Relaxed structures: Fm-3m Ag(110) on F-43m HoAuSn(110)

8 cells of Ag(110) on 3 of HoAuSn(110), with [001] along [1-1-2]; the film is strained by −0.4% and −0.4% in the plane and +0.5% along its normal. The learned potential PET-MAD placed the film on the substrate, for up to three pairs of terminations. DFT then relaxed up to 6 Å on each side of the interface, with the rest of the substrate held and the rest of the film rigid, and the same atoms of each slab alone.

The interface (Ag64Au30Ho30Sn30), relaxed in r2SCAN+rVV10:
154
Lattice="4.6936 6.6378 0 -9.3873 6.6378 0 0 0 48" pbc="T T F"
Sn -7.042 6.595 7.147
Sn -2.348 6.595 7.147
Sn 2.345 6.595 7.147
Au -0.001 1.532 7.33
Au -4.695 8.17 7.33
Au -0.001 8.17 7.33
Ho -2.35 3.34 7.354
Ho 2.344 3.34 7.354
Ho -2.35 9.978 7.354
Ho 0 0.022 9.674
Sn -4.694 3.345 9.681
Sn 0 3.345 9.681
Au -7.04 5.004 9.705
Au -2.346 5.004 9.705
Au 2.347 5.004 9.705
Ho -4.693 6.66 9.674
Ho 0 6.66 9.674
Sn -4.694 9.983 9.681
Au 0 1.659 12.067
Ho -2.347 3.319 12.067
Ho 2.347 3.319 12.067
Sn -7.04 6.638 12.067
Sn -2.347 6.638 12.067
Sn 2.347 6.638 12.067
Au -4.694 8.297 12.067
Au 0 8.297 12.067
Ho -2.347 9.957 12.067
Ho 0 0 14.413
Sn -4.694 3.319 14.413
Sn 0 3.319 14.413
Au -7.04 4.978 14.413
Au -2.347 4.978 14.413
Au 2.347 4.978 14.413
Ho -4.694 6.638 14.413
Ho 0 6.638 14.413
Sn -4.694 9.957 14.413
Au 0 1.659 16.76
Ho -2.347 3.319 16.76
Ho 2.347 3.319 16.76
Sn -7.04 6.638 16.76
Sn -2.347 6.638 16.76
Sn 2.347 6.638 16.76
Au -4.694 8.297 16.76
Au 0 8.297 16.76
Ho -2.347 9.957 16.76
Ho 0 0 19.107
Sn -4.694 3.319 19.107
Sn 0 3.319 19.107
Au -7.04 4.978 19.107
Au -2.347 4.978 19.107
Au 2.347 4.978 19.107
Ho -4.694 6.638 19.107
Ho 0 6.638 19.107
Sn -4.694 9.957 19.107
Au 0 1.659 21.454
Ho -2.347 3.319 21.454
Ho 2.347 3.319 21.454
Sn -7.04 6.638 21.454
Sn -2.347 6.638 21.454
Sn 2.347 6.638 21.454
Au -4.694 8.297 21.454
Au 0 8.297 21.454
Ho -2.347 9.957 21.454
Ho 0 0 23.801
Sn -4.694 3.319 23.801
Sn 0 3.319 23.801
Au -7.04 4.978 23.801
Au -2.347 4.978 23.801
Au 2.347 4.978 23.801
Ho -4.694 6.638 23.801
Ho 0 6.638 23.801
Sn -4.694 9.957 23.801
Au 0.001 1.672 26.116
Sn 2.336 6.633 26.135
Sn -7.031 6.663 26.123
Au 0.017 8.287 26.126
Ho -2.347 9.948 26.125
Ho -2.329 3.365 26.197
Sn -2.332 6.655 26.188
Au -4.683 8.256 26.152
Ho -7.033 9.935 26.162
Sn -4.734 3.473 28.358
Au -7.094 5.074 28.391
Ho 4.608 6.614 28.404
Sn -4.55 9.957 28.431
Au 2.382 4.879 28.469
Au -2.307 5.079 28.518
Sn -0.112 3.308 28.628
Ho -4.736 6.704 28.637
Ho 0.157 6.775 28.588
Ag -1.04 1.562 30.679
Ag -3.367 3.153 30.657
Ag -3.462 8.378 30.661
Ag -6.026 9.77 30.695
Ag -5.848 4.694 30.811
Ag 1.033 4.808 30.837
Ag -7.965 6.504 30.807
Ag -1.452 6.452 30.862
Ag 3.545 5.697 31.934
Ag 1.184 7.314 31.961
Ag -5.741 7.355 32.113
Ag -1.11 8.932 32.145
Ag 1.188 2.303 32.218
Ag -1.202 3.977 32.234
Ag -3.615 5.609 32.174
Ag -3.556 10.67 32.181
Ag -1.193 1.458 33.593
Ag -3.508 3.118 33.604
Ag -5.886 4.804 33.646
Ag 1.199 4.839 33.628
Ag -8.226 6.48 33.644
Ag -3.457 8.148 33.602
Ag -5.868 9.822 33.595
Ag -1.121 6.473 33.656
Ag 3.528 5.639 35.038
Ag -5.844 7.314 35.04
Ag 1.182 2.328 35.079
Ag -1.158 3.966 35.08
Ag -3.497 5.639 35.053
Ag 1.2 7.303 35.053
Ag -1.146 8.963 35.081
Ag -3.522 10.613 35.077
Ag -1.156 1.492 36.526
Ag -3.503 3.151 36.526
Ag -5.85 4.811 36.526
Ag 1.191 4.811 36.526
Ag -8.197 6.47 36.526
Ag -1.156 6.47 36.526
Ag -3.503 8.13 36.526
Ag -5.85 9.789 36.526
Ag 1.191 2.32 37.957
Ag -1.155 3.979 37.957
Ag -3.502 5.639 37.957
Ag 3.538 5.639 37.957
Ag -5.849 7.298 37.957
Ag 1.191 7.298 37.957
Ag -1.155 8.958 37.957
Ag -3.502 10.617 37.957
Ag -1.156 1.489 39.458
Ag -3.503 3.149 39.458
Ag -5.85 4.808 39.458
Ag 1.191 4.808 39.458
Ag -8.197 6.468 39.458
Ag -1.156 6.468 39.458
Ag -3.503 8.127 39.458
Ag -5.85 9.787 39.458
Ag 1.189 2.318 40.794
Ag -1.158 3.978 40.794
Ag -3.505 5.637 40.794
Ag 3.536 5.637 40.794
Ag -5.852 7.297 40.794
Ag 1.189 7.297 40.794
Ag -1.158 8.956 40.794
Ag -3.505 10.616 40.794

The strained slab of Fm-3m Ag(110) alone (Ag64), relaxed in r2SCAN+rVV10:
64
Lattice="4.6936 6.6378 0 -9.3873 6.6378 0 0 0 23.04" pbc="T T F"
Ag -1.152 1.474 6.526
Ag -3.499 3.134 6.526
Ag -5.846 4.793 6.526
Ag 1.195 4.793 6.526
Ag -8.193 6.453 6.526
Ag -1.152 6.453 6.526
Ag -3.499 8.112 6.526
Ag -5.846 9.772 6.526
Ag 1.196 2.304 7.863
Ag -1.151 3.964 7.863
Ag -3.498 5.623 7.863
Ag 3.543 5.623 7.863
Ag -5.844 7.283 7.863
Ag 1.196 7.283 7.863
Ag -1.151 8.942 7.863
Ag -3.498 10.602 7.863
Ag -1.15 1.475 9.363
Ag -3.497 3.135 9.363
Ag -5.844 4.794 9.363
Ag 1.197 4.794 9.363
Ag -8.191 6.453 9.363
Ag -1.15 6.453 9.363
Ag -3.497 8.113 9.363
Ag -5.844 9.772 9.363
Ag 1.197 2.305 10.793
Ag -1.15 3.965 10.793
Ag -3.497 5.624 10.793
Ag 3.543 5.624 10.793
Ag -5.844 7.283 10.793
Ag 1.197 7.284 10.793
Ag -1.15 8.943 10.793
Ag -3.497 10.602 10.793
Ag -1.15 1.475 12.246
Ag -3.497 3.135 12.246
Ag -5.844 4.794 12.246
Ag 1.197 4.794 12.246
Ag -8.191 6.454 12.246
Ag -1.15 6.454 12.246
Ag -3.497 8.113 12.246
Ag -5.844 9.773 12.246
Ag 1.197 2.304 13.677
Ag -1.149 3.963 13.677
Ag -3.496 5.623 13.677
Ag 3.544 5.623 13.677
Ag -5.843 7.282 13.677
Ag 1.197 7.282 13.677
Ag -1.149 8.941 13.677
Ag -3.496 10.601 13.677
Ag -1.15 1.473 15.178
Ag -3.497 3.132 15.178
Ag -5.844 4.792 15.178
Ag 1.197 4.792 15.178
Ag -8.191 6.451 15.178
Ag -1.15 6.451 15.178
Ag -3.497 8.111 15.178
Ag -5.844 9.77 15.178
Ag 1.195 2.302 16.514
Ag -1.152 3.961 16.514
Ag -3.499 5.621 16.514
Ag 3.542 5.621 16.514
Ag -5.846 7.28 16.514
Ag 1.195 7.28 16.514
Ag -1.152 8.94 16.514
Ag -3.499 10.599 16.514
